Relaxed structures from a DFT study of these cases:
- the reaction Zr* + F* + HNMe2(g) → Zr(NMe2)* + HF(g) at a top Zr atom (originally bonded to already come out onto the surface, 6.4 Å from its site, and has 6 F) on fluorinated monoclinic ZrO2(-111), with 18.0 F per nm²
- the reaction Zr(NMe2)* + 3 F* → Zr vacancy + ZrF3(NMe2)(g) at a top Zr atom (originally bonded to already come out onto the surface, 6.4 Å from its site, and has 6 F) on fluorinated monoclinic ZrO2(-111), with 18.0 F per nm²
- the reaction Zr* + 4 F* → Zr vacancy + ZrF4(g) at a top Zr atom (originally bonded to already come out onto the surface, 6.4 Å from its site, and has 6 F) on fluorinated monoclinic ZrO2(-111), with 18.0 F per nm²
- the reaction Zr* + 4 F* + HNMe2(g) → Zr vacancy + ZrF3(NMe2)(g) + HF(g) at a top Zr atom (originally bonded to already come out onto the surface, 6.4 Å from its site, and has 6 F) on fluorinated monoclinic ZrO2(-111), with 18.0 F per nm²
- the reaction Zr* + F* + Ga(NMe2)3(g) → Zr(NMe2)* + GaF(NMe2)2(g) at a top Zr atom (originally bonded to already come out onto the surface, 6.4 Å from its site, and has 6 F) on fluorinated monoclinic ZrO2(-111), with 18.0 F per nm²
- the reaction Zr* + 4 F* + Ga(NMe2)3(g) → Zr vacancy + ZrF3(NMe2)(g) + GaF(NMe2)2(g) at a top Zr atom (originally bonded to already come out onto the surface, 6.4 Å from its site, and has 6 F) on fluorinated monoclinic ZrO2(-111), with 18.0 F per nm²
- a top Zr atom (originally bonded to already come out onto the surface, 6.4 Å from its site, and has 6 F) carrying 1 NMe2 (the surface has 1 F fewer) on fluorinated monoclinic ZrO2(-111), with 18.0 F per nm²

They can include metastable forms and reference structures, such as a clean host or a free molecule. Learned potentials proposed many of the starting structures, and made any amorphous part.

A slab (C2F47H6NO48Zr36), relaxed in r2SCAN+rVV10 with the first 48 atoms held:
140
Lattice="11.9703 0 0 -4.9808 11.1149 0 0 0 30" pbc="T T F"
F 9.416 1.998 6.005
F 3.769 5.708 6.004
F -1.879 9.416 6
F 6.556 1.361 6.582
F 0.907 5.067 6.582
F 7.224 8.771 6.582
F 2.499 2.951 6.812
F 8.819 6.657 6.812
F 3.168 10.36 6.813
F -0.054 2.424 6.918
F 6.268 6.127 6.92
F 0.618 9.832 6.919
F 1.662 0.015 7.116
F 7.983 3.722 7.116
F 2.332 7.427 7.116
F 10.669 0.321 7.457
F 5.018 4.027 7.457
F -0.633 7.733 7.457
Zr 9.733 2.516 7.792
Zr 4.082 6.221 7.793
Zr -1.568 9.925 7.79
O 4.276 0.652 7.855
O -1.375 4.358 7.854
O 4.945 8.062 7.856
Zr 6.382 0.217 8.083
Zr 0.73 3.923 8.081
Zr 7.05 7.628 8.082
Zr 3.832 2.529 8.253
Zr -1.818 6.235 8.253
Zr 4.502 9.94 8.254
F 8.421 0.907 8.529
F 2.77 4.612 8.528
F -2.88 8.319 8.529
Zr 0.496 0.382 8.725
Zr 6.815 4.087 8.724
Zr 1.165 7.793 8.724
F 1.828 2.098 8.913
F 8.149 5.802 8.914
F 2.499 9.507 8.915
O 5.924 2.207 8.965
O 0.273 5.912 8.964
O 6.593 9.617 8.966
O -0.662 2.122 9.224
O 5.658 5.827 9.225
O 0.008 9.533 9.225
O 8.57 3.279 9.473
O 2.92 6.984 9.473
O -2.73 10.69 9.473
O 3.852 2.967 10.199
O -1.798 6.675 10.2
O 4.52 10.365 10.199
O 6.659 0.239 10.52
O 1.007 3.958 10.528
O 7.332 7.649 10.521
O 0.224 0.287 10.844
O 6.546 3.992 10.844
O 0.896 7.702 10.841
Zr 5.545 2.027 11.142
Zr -0.101 5.731 11.135
Zr 6.24 9.429 11.126
O 4.25 0.46 11.303
O -1.409 4.168 11.298
Zr 6.038 6.066 11.332
O 4.927 7.873 11.314
Zr 0.389 9.776 11.347
Zr -0.287 2.372 11.351
Zr 8.614 3.537 11.542
Zr 2.96 7.257 11.532
Zr -2.691 10.951 11.546
O 9.713 1.728 11.569
O 4.065 5.449 11.552
O -1.571 9.147 11.58
Zr 8.423 0.156 11.741
Zr 2.789 3.88 11.75
Zr -2.867 7.579 11.764
O 1.782 1.914 12.018
O 8.102 5.606 12.036
O 2.445 9.311 12.055
O 7.31 1.946 12.387
O 1.668 5.679 12.389
O -3.973 9.365 12.379
O 4.488 2.937 12.694
O -1.173 6.625 12.69
O 5.157 10.337 12.674
O -0.252 2.661 13.401
O 6.049 6.279 13.401
O 0.442 10.084 13.42
O 2.655 0.108 13.649
O 3.321 7.479 13.647
O 8.933 3.739 13.665
O 2.397 3.708 13.905
O -3.268 7.379 13.918
O 3.093 11.083 13.908
F 0.175 0.113 13.972
F 0.8 7.522 14.048
Zr 1.484 1.842 14.112
F 6.468 3.765 14.143
Zr 7.808 5.492 14.134
Zr 2.164 9.218 14.187
F 6.237 8.671 14.347
F 5.549 1.371 14.487
F -0.091 5.058 14.481
Zr 5.176 10.783 14.618
Zr 7.696 1.97 14.662
Zr 4.438 3.383 14.702
Zr 1.985 5.727 14.681
Zr -1.215 7.089 14.667
Zr -3.697 9.399 14.783
O -1.61 9.004 14.946
O 9.74 1.539 15.011
O 4.029 5.307 14.998
Zr 4.914 7.112 15.098
Zr -0.755 10.842 15.115
Zr -1.415 3.438 15.282
F 3.227 1.867 15.439
F -2.385 5.533 15.422
F 3.997 9.273 15.424
F 0.345 2.25 15.758
F 6.692 5.973 15.762
F 1.013 9.669 15.781
F 2.596 7.28 15.902
F 8.341 3.452 15.96
F -2.937 10.88 15.971
F 6.503 10.331 16.064
F 7.375 0.973 16.256
F 5.426 3.175 16.342
F 1.753 4.683 16.267
F -0.135 6.835 16.265
F 8.148 8.248 16.297
F 4.471 0.162 16.933
F 5.113 7.521 16.93
N -1.194 3.791 17.269
H 8.92 4.835 17.523
H 0.67 2.847 17.705
C 9.824 4.581 18.061
C -0.106 3.43 18.182
H -1.661 5.506 18.395
H 0.35 4.34 18.584
H -0.514 2.856 19.02
H 9.532 4.015 18.951

A slab (C2F47H6NO48Zr36), relaxed in r2SCAN+rVV10 with the first 48 atoms held:
140
Lattice="11.9703 0 0 -4.9808 11.1149 0 0 0 30" pbc="T T F"
F 9.416 1.998 6.005
F 3.769 5.708 6.004
F -1.879 9.416 6
F 6.556 1.361 6.582
F 0.907 5.067 6.582
F 7.224 8.771 6.582
F 2.499 2.951 6.812
F 8.819 6.657 6.812
F 3.168 10.36 6.813
F -0.054 2.424 6.918
F 6.268 6.127 6.92
F 0.618 9.832 6.919
F 1.662 0.015 7.116
F 7.983 3.722 7.116
F 2.332 7.427 7.116
F 10.669 0.321 7.457
F 5.018 4.027 7.457
F -0.633 7.733 7.457
Zr 9.733 2.516 7.792
Zr 4.082 6.221 7.793
Zr -1.568 9.925 7.79
O 4.276 0.652 7.855
O -1.375 4.358 7.854
O 4.945 8.062 7.856
Zr 6.382 0.217 8.083
Zr 0.73 3.923 8.081
Zr 7.05 7.628 8.082
Zr 3.832 2.529 8.253
Zr -1.818 6.235 8.253
Zr 4.502 9.94 8.254
F 8.421 0.907 8.529
F 2.77 4.612 8.528
F -2.88 8.319 8.529
Zr 0.496 0.382 8.725
Zr 6.815 4.087 8.724
Zr 1.165 7.793 8.724
F 1.828 2.098 8.913
F 8.149 5.802 8.914
F 2.499 9.507 8.915
O 5.924 2.207 8.965
O 0.273 5.912 8.964
O 6.593 9.617 8.966
O -0.662 2.122 9.224
O 5.658 5.827 9.225
O 0.008 9.533 9.225
O 8.57 3.279 9.473
O 2.92 6.984 9.473
O -2.73 10.69 9.473
O 3.851 2.97 10.2
O -1.797 6.671 10.199
O 4.52 10.366 10.198
O 6.656 0.244 10.518
O 1.009 3.955 10.527
O 7.33 7.646 10.516
O 0.224 0.286 10.844
O 6.547 3.993 10.844
O 0.894 7.7 10.841
Zr 5.539 2.031 11.144
Zr -0.089 5.725 11.127
Zr 6.236 9.428 11.126
O 4.246 0.46 11.302
Zr -0.287 2.367 11.349
O -1.404 4.169 11.307
Zr 6.036 6.064 11.333
O 4.927 7.872 11.314
Zr 0.388 9.778 11.344
Zr 8.614 3.54 11.541
Zr 2.958 7.256 11.54
Zr -2.691 10.946 11.545
O 9.709 1.731 11.558
O 4.066 5.45 11.552
O -1.571 9.142 11.581
Zr 8.422 0.161 11.735
Zr 2.789 3.884 11.761
Zr -2.876 7.578 11.755
O 1.786 1.909 12.018
O 8.103 5.607 12.041
O 2.442 9.32 12.042
O 7.308 1.952 12.387
O 1.671 5.677 12.389
O -3.975 9.358 12.373
O 4.484 2.94 12.699
O -1.173 6.626 12.681
O 5.158 10.341 12.674
O -0.268 2.614 13.397
O 6.053 6.276 13.405
O 0.444 10.101 13.416
O 3.333 7.51 13.644
O 2.654 0.085 13.655
O 8.933 3.738 13.667
O 2.379 3.703 13.909
O -3.255 7.376 13.915
O 3.095 11.092 13.901
F 0.187 0.089 13.982
F 0.819 7.542 13.972
Zr 1.483 1.831 14.105
Zr 7.809 5.493 14.144
F 6.46 3.765 14.159
Zr 2.175 9.232 14.172
F -0.096 4.994 14.404
F 6.239 8.667 14.352
F 5.545 1.379 14.495
Zr -1.18 7.075 14.624
Zr 5.183 10.78 14.621
Zr 7.691 1.974 14.659
Zr 4.421 3.385 14.711
Zr 1.938 5.723 14.744
Zr -3.688 9.379 14.791
O 9.732 1.532 15.027
O 4.005 5.31 14.985
O -1.584 8.971 14.968
Zr 4.902 7.109 15.096
Zr -0.749 10.831 15.111
Zr -1.417 3.422 15.276
F 3.22 1.851 15.435
F -2.349 5.543 15.42
F 3.991 9.289 15.431
F 0.342 2.233 15.753
F 6.687 5.963 15.765
F 1.016 9.641 15.774
F 2.644 7.264 15.916
F 8.339 3.465 15.957
F -2.912 10.841 15.988
F 0.096 6.7 16.109
F 6.508 10.326 16.071
F 7.364 0.982 16.254
F 1.781 4.601 16.283
F 8.147 8.23 16.303
F 5.391 3.192 16.361
F 4.499 0.163 16.925
F 5.13 7.54 16.921
N -1.189 3.78 17.264
H 8.941 4.855 17.514
H 0.65 2.792 17.71
C 9.839 4.583 18.054
C -0.117 3.39 18.183
H -1.633 5.499 18.396
H 0.357 4.286 18.596
H 9.533 4.02 18.941
H -0.545 2.821 19.015

A slab (C2F47H6NO48Zr36), relaxed in r2SCAN+rVV10 with the first 48 atoms held:
140
Lattice="11.9703 0 0 -4.9808 11.1149 0 0 0 30" pbc="T T F"
F 9.416 1.998 6.005
F 3.769 5.708 6.004
F -1.879 9.416 6
F 6.556 1.361 6.582
F 0.907 5.067 6.582
F 7.224 8.771 6.582
F 2.499 2.951 6.812
F 8.819 6.657 6.812
F 3.168 10.36 6.813
F -0.054 2.424 6.918
F 6.268 6.127 6.92
F 0.618 9.832 6.919
F 1.662 0.015 7.116
F 7.983 3.722 7.116
F 2.332 7.427 7.116
F 10.669 0.321 7.457
F 5.018 4.027 7.457
F -0.633 7.733 7.457
Zr 9.733 2.516 7.792
Zr 4.082 6.221 7.793
Zr -1.568 9.925 7.79
O 4.276 0.652 7.855
O -1.375 4.358 7.854
O 4.945 8.062 7.856
Zr 6.382 0.217 8.083
Zr 0.73 3.923 8.081
Zr 7.05 7.628 8.082
Zr 3.832 2.529 8.253
Zr -1.818 6.235 8.253
Zr 4.502 9.94 8.254
F 8.421 0.907 8.529
F 2.77 4.612 8.528
F -2.88 8.319 8.529
Zr 0.496 0.382 8.725
Zr 6.815 4.087 8.724
Zr 1.165 7.793 8.724
F 1.828 2.098 8.913
F 8.149 5.802 8.914
F 2.499 9.507 8.915
O 5.924 2.207 8.965
O 0.273 5.912 8.964
O 6.593 9.617 8.966
O -0.662 2.122 9.224
O 5.658 5.827 9.225
O 0.008 9.533 9.225
O 8.57 3.279 9.473
O 2.92 6.984 9.473
O -2.73 10.69 9.473
O 3.855 2.982 10.19
O -1.803 6.671 10.202
O 4.522 10.379 10.197
O 6.664 0.241 10.528
O 1.008 3.948 10.531
O 7.338 7.646 10.534
O 0.229 0.29 10.844
O 6.549 4.003 10.842
O 0.897 7.708 10.837
Zr 5.546 2.029 11.135
Zr -0.1 5.735 11.135
Zr 6.224 9.436 11.138
O 4.25 0.454 11.264
O -1.395 4.164 11.311
O 4.924 7.869 11.279
Zr 0.394 9.775 11.343
Zr -0.278 2.363 11.358
Zr 6.051 6.068 11.358
Zr 8.619 3.559 11.543
Zr 2.97 7.266 11.522
Zr -2.681 10.954 11.524
O 9.726 1.737 11.593
O 4.085 5.444 11.611
O -1.57 9.139 11.597
Zr 2.784 3.868 11.748
Zr 8.433 0.16 11.754
Zr -2.871 7.559 11.773
O 1.792 1.903 12.046
O 8.107 5.605 12.082
O 2.451 9.315 12.058
O 7.322 1.974 12.37
O 1.675 5.69 12.37
O -3.975 9.369 12.387
O 4.429 2.868 12.667
O -1.181 6.61 12.686
O 5.139 10.315 12.678
O -0.214 2.638 13.423
O 6.115 6.43 13.419
O 0.464 10.13 13.408
O 2.675 0.059 13.627
O 3.338 7.49 13.632
O 8.96 3.754 13.68
O 8.057 0.015 13.929
O 2.41 3.734 13.928
F 6.368 3.89 13.876
F 0.126 0.139 13.991
O -3.232 7.404 13.968
F 0.772 7.584 13.974
Zr 1.516 1.805 14.165
Zr 7.804 5.495 14.232
Zr 2.177 9.233 14.196
F 5.607 1.458 14.476
F -0.022 5.153 14.495
F 6.278 8.854 14.498
Zr 7.702 2.126 14.605
Zr 4.436 3.468 14.65
Zr 2.052 5.813 14.619
Zr -1.211 7.151 14.66
Zr -3.607 9.489 14.66
Zr 5.116 10.884 14.652
O 9.704 1.685 14.951
O 4.068 5.406 14.963
O -1.576 9.089 14.972
Zr 4.966 7.22 15.084
Zr -0.677 10.915 15.068
Zr -1.279 3.48 15.206
F 3.325 1.855 15.37
F -2.306 5.53 15.442
F 3.997 9.29 15.399
F 1.76 0.045 15.822
F 0.571 2.555 15.805
F 7.792 3.87 15.774
F 6.736 6.23 15.802
F 2.409 7.486 15.806
F 1.086 9.859 15.783
F 7.41 1.206 16.262
F 5.328 3.261 16.326
F 1.813 4.911 16.291
F -0.217 6.977 16.307
F 8.114 8.568 16.308
F 6.104 10.695 16.296
F 4.28 0.032 16.938
H -0.393 4.87 17.003
F 4.903 7.439 16.957
N 10.27 3.184 17.114
H 9.255 1.405 17.529
C -0.904 4.226 17.739
C 9.809 2.182 18.045
H -1.521 4.904 18.338
H -0.099 3.803 18.35
H 10.656 1.726 18.572
H 9.143 2.634 18.787

A slab (C2F47H6NO48Zr36), relaxed in r2SCAN+rVV10 with the first 48 atoms held:
140
Lattice="11.9703 0 0 -4.9808 11.1149 0 0 0 30" pbc="T T F"
F 9.416 1.998 6.005
F 3.769 5.708 6.004
F -1.879 9.416 6
F 6.556 1.361 6.582
F 0.907 5.067 6.582
F 7.224 8.771 6.582
F 2.499 2.951 6.812
F 8.819 6.657 6.812
F 3.168 10.36 6.813
F -0.054 2.424 6.918
F 6.268 6.127 6.92
F 0.618 9.832 6.919
F 1.662 0.015 7.116
F 7.983 3.722 7.116
F 2.332 7.427 7.116
F 10.669 0.321 7.457
F 5.018 4.027 7.457
F -0.633 7.733 7.457
Zr 9.733 2.516 7.792
Zr 4.082 6.221 7.793
Zr -1.568 9.925 7.79
O 4.276 0.652 7.855
O -1.375 4.358 7.854
O 4.945 8.062 7.856
Zr 6.382 0.217 8.083
Zr 0.73 3.923 8.081
Zr 7.05 7.628 8.082
Zr 3.832 2.529 8.253
Zr -1.818 6.235 8.253
Zr 4.502 9.94 8.254
F 8.421 0.907 8.529
F 2.77 4.612 8.528
F -2.88 8.319 8.529
Zr 0.496 0.382 8.725
Zr 6.815 4.087 8.724
Zr 1.165 7.793 8.724
F 1.828 2.098 8.913
F 8.149 5.802 8.914
F 2.499 9.507 8.915
O 5.924 2.207 8.965
O 0.273 5.912 8.964
O 6.593 9.617 8.966
O -0.662 2.122 9.224
O 5.658 5.827 9.225
O 0.008 9.533 9.225
O 8.57 3.279 9.473
O 2.92 6.984 9.473
O -2.73 10.69 9.473
O 3.858 2.984 10.187
O -1.806 6.66 10.203
O 4.521 10.369 10.206
O 6.659 0.249 10.528
O 1.005 3.948 10.515
O 7.338 7.647 10.538
O 0.229 0.279 10.846
O 6.546 4 10.846
O 0.893 7.706 10.837
Zr 5.541 2.029 11.135
Zr -0.082 5.725 11.117
Zr 6.219 9.439 11.155
O 4.238 0.454 11.271
Zr -0.289 2.359 11.335
O -1.391 4.165 11.332
O 4.923 7.875 11.3
Zr 0.388 9.78 11.342
Zr 6.048 6.07 11.368
O 9.707 1.742 11.547
Zr 8.612 3.558 11.547
Zr 2.964 7.264 11.536
Zr -2.683 10.935 11.528
O 4.087 5.45 11.596
O -1.581 9.129 11.586
Zr 2.789 3.883 11.739
Zr 8.442 0.168 11.755
Zr -2.883 7.548 11.766
O 1.791 1.905 12.007
O 2.445 9.327 12.035
O 8.102 5.599 12.085
O 7.311 1.971 12.379
O 1.678 5.683 12.362
O -3.983 9.351 12.416
O 4.423 2.878 12.668
O -1.163 6.611 12.671
O 5.189 10.365 12.709
O -0.277 2.506 13.399
O 6.113 6.427 13.43
O 0.441 10.138 13.403
O 2.629 0.044 13.649
O 3.32 7.52 13.636
O 8.941 3.741 13.681
O 8.056 0.012 13.909
O 2.373 3.716 13.892
F 6.353 3.859 13.925
F 0.823 7.563 13.942
O -3.215 7.349 13.961
Zr 1.501 1.816 14.084
Zr 7.787 5.471 14.247
Zr 2.167 9.259 14.151
F 0.192 0.069 14.278
F -0.039 4.998 14.387
F 5.539 1.415 14.47
Zr 7.644 2.093 14.613
Zr -1.154 7.055 14.609
F 6.253 8.832 14.563
Zr 4.395 3.418 14.664
Zr 1.998 5.767 14.696
Zr -3.574 9.374 14.689
Zr 5.108 10.859 14.717
O 4.048 5.358 14.908
O -1.51 8.963 14.941
O 9.649 1.659 14.998
Zr 4.909 7.187 15.121
Zr -0.725 10.856 15.137
Zr -1.326 3.417 15.238
F 3.238 1.837 15.395
F 3.932 9.297 15.417
F -2.277 5.509 15.474
F 0.523 2.45 15.769
F 7.854 3.797 15.803
F 6.656 6.09 15.81
F 1.028 9.683 15.77
F 2.65 7.29 15.909
F -2.842 10.805 15.994
F 0.135 6.72 16.093
F 7.355 1.104 16.231
F 5.351 3.229 16.31
F 1.887 4.687 16.278
F 8.105 8.402 16.302
F 5.969 10.689 16.429
F 4.548 0.213 16.936
H -0.258 4.762 17.036
F 5.049 7.561 16.966
N 10.285 3.189 17.164
H 9.063 1.547 17.592
C -0.798 4.156 17.781
C 9.688 2.271 18.106
H -0.017 3.667 18.375
H -1.35 4.87 18.403
H 10.463 1.737 18.667
H 9.059 2.817 18.818

A slab (C2F47H6NO48Zr36), relaxed in r2SCAN+rVV10 with the first 48 atoms held:
140
Lattice="11.9703 0 0 -4.9808 11.1149 0 0 0 30" pbc="T T F"
F 9.416 1.998 6.005
F 3.769 5.708 6.004
F -1.879 9.416 6
F 6.556 1.361 6.582
F 0.907 5.067 6.582
F 7.224 8.771 6.582
F 2.499 2.951 6.812
F 8.819 6.657 6.812
F 3.168 10.36 6.813
F -0.054 2.424 6.918
F 6.268 6.127 6.92
F 0.618 9.832 6.919
F 1.662 0.015 7.116
F 7.983 3.722 7.116
F 2.332 7.427 7.116
F 10.669 0.321 7.457
F 5.018 4.027 7.457
F -0.633 7.733 7.457
Zr 9.733 2.516 7.792
Zr 4.082 6.221 7.793
Zr -1.568 9.925 7.79
O 4.276 0.652 7.855
O -1.375 4.358 7.854
O 4.945 8.062 7.856
Zr 6.382 0.217 8.083
Zr 0.73 3.923 8.081
Zr 7.05 7.628 8.082
Zr 3.832 2.529 8.253
Zr -1.818 6.235 8.253
Zr 4.502 9.94 8.254
F 8.421 0.907 8.529
F 2.77 4.612 8.528
F -2.88 8.319 8.529
Zr 0.496 0.382 8.725
Zr 6.815 4.087 8.724
Zr 1.165 7.793 8.724
F 1.828 2.098 8.913
F 8.149 5.802 8.914
F 2.499 9.507 8.915
O 5.924 2.207 8.965
O 0.273 5.912 8.964
O 6.593 9.617 8.966
O -0.662 2.122 9.224
O 5.658 5.827 9.225
O 0.008 9.533 9.225
O 8.57 3.279 9.473
O 2.92 6.984 9.473
O -2.73 10.69 9.473
O 3.842 2.952 10.198
O -1.816 6.648 10.214
O 4.531 10.39 10.201
O 6.673 0.234 10.538
O 0.998 3.949 10.529
O 7.346 7.633 10.591
O 0.226 0.3 10.834
O 6.555 4.005 10.821
O 0.899 7.707 10.841
Zr 5.549 2.018 11.132
Zr -0.132 5.748 11.161
Zr 6.238 9.439 11.174
O 4.246 0.468 11.289
Zr -0.259 2.357 11.286
O -1.402 4.142 11.341
O 4.916 7.874 11.273
Zr 0.389 9.782 11.345
Zr 6.039 6.07 11.364
Zr 8.618 3.542 11.485
Zr 2.978 7.263 11.498
O 9.75 1.743 11.615
O 4.059 5.448 11.573
O -1.572 9.15 11.577
Zr -2.691 10.978 11.57
Zr 8.475 0.138 11.776
Zr 2.797 3.834 11.777
Zr -2.834 7.575 11.832
O 1.733 1.925 12.086
O 8.096 5.553 12.115
O 2.474 9.306 12.053
O 7.346 1.987 12.33
O 1.667 5.681 12.364
O -3.964 9.409 12.391
O 4.539 2.976 12.661
O -1.158 6.563 12.732
O 5.168 10.303 12.706
F -0.26 2.66 13.389
O 6.022 6.413 13.421
O 0.469 10.128 13.385
O 2.693 0.087 13.668
F 8.857 3.669 13.685
O 3.26 7.409 13.655
O 2.445 3.737 13.925
O -3.257 7.426 13.934
O 8.084 0.005 13.958
F 0.766 7.578 14.148
Zr 2.143 9.229 14.147
Zr 7.702 5.536 14.197
Zr 1.424 1.757 14.319
O 0.187 0.131 14.415
Zr 7.508 1.997 14.544
O 6.561 3.844 14.518
Zr 2.104 5.756 14.452
O 5.61 1.401 14.567
F 6.245 8.818 14.643
Zr 4.563 3.341 14.694
Zr -3.53 9.482 14.681
Zr -1.255 7.001 14.837
O -1.475 8.995 14.844
Zr 5.233 10.854 14.774
F 0.178 5.283 14.865
F 9.626 1.678 15.006
O 4.06 5.303 15.085
Zr -0.66 10.915 15.121
Zr 4.882 7.162 15.223
F 3.927 9.186 15.344
F 3.27 1.848 15.399
F 9.387 5.495 15.45
F 6.712 6.264 15.832
F 1.105 9.807 15.792
F 0.775 2.545 15.924
F 2.472 7.082 15.952
F -2.649 10.847 16.053
F -3.815 8.547 16.322
F 7.421 1.759 16.52
F -0.569 7.074 16.61
F 5.596 10.654 16.624
F 5.043 3.17 16.683
F 4.764 0.447 16.976
F 4.895 7.442 17.079
H 8.954 4.121 18.121
Zr 5.932 1.94 18.291
H 6.891 5.546 18.423
H 8.91 2.455 18.737
F 6.919 0.435 18.921
N 7.08 3.484 18.867
C 8.531 3.466 18.896
H 5.436 4.783 19.088
C 6.527 4.801 19.142
F 4.357 2.209 19.326
H 8.909 3.82 19.863
H 6.807 5.139 20.146

A slab (C2F47H6NO48Zr36), relaxed in r2SCAN+rVV10 with the first 48 atoms held:
140
Lattice="11.9703 0 0 -4.9808 11.1149 0 0 0 30" pbc="T T F"
F 9.416 1.998 6.005
F 3.769 5.708 6.004
F -1.879 9.416 6
F 6.556 1.361 6.582
F 0.907 5.067 6.582
F 7.224 8.771 6.582
F 2.499 2.951 6.812
F 8.819 6.657 6.812
F 3.168 10.36 6.813
F -0.054 2.424 6.918
F 6.268 6.127 6.92
F 0.618 9.832 6.919
F 1.662 0.015 7.116
F 7.983 3.722 7.116
F 2.332 7.427 7.116
F 10.669 0.321 7.457
F 5.018 4.027 7.457
F -0.633 7.733 7.457
Zr 9.733 2.516 7.792
Zr 4.082 6.221 7.793
Zr -1.568 9.925 7.79
O 4.276 0.652 7.855
O -1.375 4.358 7.854
O 4.945 8.062 7.856
Zr 6.382 0.217 8.083
Zr 0.73 3.923 8.081
Zr 7.05 7.628 8.082
Zr 3.832 2.529 8.253
Zr -1.818 6.235 8.253
Zr 4.502 9.94 8.254
F 8.421 0.907 8.529
F 2.77 4.612 8.528
F -2.88 8.319 8.529
Zr 0.496 0.382 8.725
Zr 6.815 4.087 8.724
Zr 1.165 7.793 8.724
F 1.828 2.098 8.913
F 8.149 5.802 8.914
F 2.499 9.507 8.915
O 5.924 2.207 8.965
O 0.273 5.912 8.964
O 6.593 9.617 8.966
O -0.662 2.122 9.224
O 5.658 5.827 9.225
O 0.008 9.533 9.225
O 8.57 3.279 9.473
O 2.92 6.984 9.473
O -2.73 10.69 9.473
O 3.851 2.971 10.195
O -1.814 6.656 10.212
O 4.536 10.386 10.199
O 6.678 0.24 10.536
O 1 3.95 10.531
O 7.349 7.635 10.592
O 0.227 0.302 10.83
O 6.55 4.004 10.826
O 0.897 7.71 10.835
Zr 5.554 2.018 11.136
O 4.24 0.462 11.241
Zr -0.133 5.75 11.157
Zr 6.238 9.439 11.173
Zr -0.265 2.362 11.283
O -1.406 4.147 11.327
O 4.912 7.871 11.257
Zr 0.384 9.787 11.335
Zr 6.044 6.073 11.377
Zr 8.608 3.553 11.494
Zr 2.979 7.268 11.497
O 9.751 1.752 11.617
O 4.073 5.44 11.621
O -1.565 9.153 11.592
Zr -2.69 10.983 11.558
Zr 8.479 0.151 11.767
Zr 2.795 3.826 11.771
Zr -2.839 7.575 11.832
O 1.728 1.924 12.082
O 8.097 5.561 12.117
O 2.454 9.307 12.052
O 7.349 1.992 12.349
O 1.67 5.691 12.355
O -3.959 9.417 12.391
O 4.478 2.861 12.67
O -1.158 6.561 12.728
O 5.189 10.299 12.705
F -0.238 2.704 13.383
O 6.051 6.493 13.423
O 0.481 10.23 13.381
O 2.702 0.099 13.665
F 8.888 3.697 13.696
O 3.268 7.443 13.655
O 8.118 0.02 13.886
O 2.452 3.759 13.925
O -3.252 7.437 13.929
F 0.772 7.615 14.092
Zr 2.15 9.274 14.14
Zr 7.698 5.531 14.216
Zr 1.429 1.78 14.308
O 6.502 3.873 14.253
O 0.204 0.148 14.429
Zr 2.11 5.783 14.437
Zr 7.59 2.025 14.575
Zr 4.579 3.376 14.674
F 6.256 8.847 14.673
Zr -3.525 9.488 14.67
O 5.685 1.451 14.77
Zr -1.249 7.018 14.817
O -1.468 9.015 14.797
Zr 5.234 10.864 14.773
F 9.72 1.706 14.92
F 0.188 5.314 14.866
O 4.062 5.333 15.073
Zr -0.667 10.927 15.084
Zr 4.891 7.183 15.2
F 3.913 9.216 15.346
F 3.288 1.834 15.374
F 9.4 5.527 15.449
F 6.678 6.212 15.845
F 1.008 9.735 15.775
F 0.805 2.57 15.926
F 2.449 7.103 15.948
F -2.596 10.826 16.074
F 7.669 0.68 16.282
F -3.778 8.536 16.311
F 7.673 3.036 16.398
F -0.532 7.138 16.581
F 5.614 10.681 16.629
F 4.991 3.198 16.673
F 4.81 0.449 17.073
F 4.906 7.519 17.054
Zr 6.391 1.723 17.67
H 1.996 9.949 17.866
H 3.512 10.068 18.769
C 2.434 10.256 18.816
F 6.314 3.118 18.945
N 7.141 0.55 19.105
H 2.003 9.62 19.596
C 7.476 0.88 20.481
H 8.529 0.647 20.679
H 7.305 1.937 20.671
H 6.869 0.289 21.177
